Relaxed crystal structures

AgBiOSe (P4/nmm), relaxed in r2SCAN:
{"group": "P4/nmm", "origin": 2, "cell": {"a": 3.992, "c": 9.575}, "sites": [["Ag", "2a", 0.75, 0.25, 0], ["Bi", "2c", 0.25, 0.25, 0.3716], ["O", "2b", 0.75, 0.25, 0.5], ["Se", "2c", 0.25, 0.25, 0.7982]]}

Bi4O4Se3 (Cm), relaxed in r2SCAN:
{"group": "Cm", "cell": {"a": 13.288, "b": 3.926, "c": 8.399, "beta": 90.71}, "sites": [["Bi", "2a", 0, 0, 0.988], ["Bi", "2a", 0.0161, 0, 0.4857], ["Bi", "2a", 0.6898, 0, 0.216], ["Bi", "2a", 0.6853, 0, 0.7518], ["O", "2a", 0.5822, 0, -0.0075], ["O", "2a", 0.6114, 0, 0.4981], ["O", "2a", 0.0828, 0, 0.2313], ["O", "2a", 0.0857, 0, 0.7519], ["Se", "2a", 0.297, 0, 0.005], ["Se", "2a", 0.3512, 0, 0.3587], ["Se", "2a", 0.3513, 0, 0.6494]]}

CaBi2Se4 (Pm), no spin, relaxed in r2SCAN:
{"group": "Pm", "cell": {"a": 7.299, "b": 4.179, "c": 13.742, "beta": 100.3}, "sites": [["Bi", "1a", 0, 0, 0], ["Ca", "1b", 0.4951, 0.5, 0.002], ["Bi", "1a", 0.4285, 0, 0.2811], ["Bi", "1b", 0.9223, 0.5, 0.2785], ["Bi", "1a", 0.5768, 0, 0.7085], ["Ca", "1b", 0.0719, 0.5, 0.7359], ["Se", "1b", 0.2111, 0.5, 0.133], ["Se", "1a", 0.7011, 0, 0.1319], ["Se", "1a", 0.1272, 0, 0.3901], ["Se", "1b", 0.6314, 0.5, 0.3925], ["Se", "1b", 0.7957, 0.5, 0.8824], ["Se", "1a", 0.2777, 0, 0.8804], ["Se", "1a", 0.8671, 0, 0.6185], ["Se", "1b", 0.3685, 0.5, 0.6119]]}

CaBi2Se4 (Pm), relaxed in r2SCAN:
{"group": "Pm", "cell": {"a": 7.299, "b": 4.179, "c": 13.742, "beta": 100.3}, "sites": [["Bi", "1a", 0, 0, 0], ["Ca", "1b", 0.4951, 0.5, 0.002], ["Bi", "1a", 0.4286, 0, 0.2811], ["Bi", "1b", 0.9224, 0.5, 0.2785], ["Bi", "1a", 0.5769, 0, 0.7085], ["Ca", "1b", 0.0719, 0.5, 0.7359], ["Se", "1b", 0.2112, 0.5, 0.133], ["Se", "1a", 0.7011, 0, 0.1319], ["Se", "1a", 0.1273, 0, 0.3901], ["Se", "1b", 0.6315, 0.5, 0.3925], ["Se", "1b", 0.7958, 0.5, 0.8824], ["Se", "1a", 0.2778, 0, 0.8804], ["Se", "1a", 0.8671, 0, 0.6185], ["Se", "1b", 0.3686, 0.5, 0.6119]]}
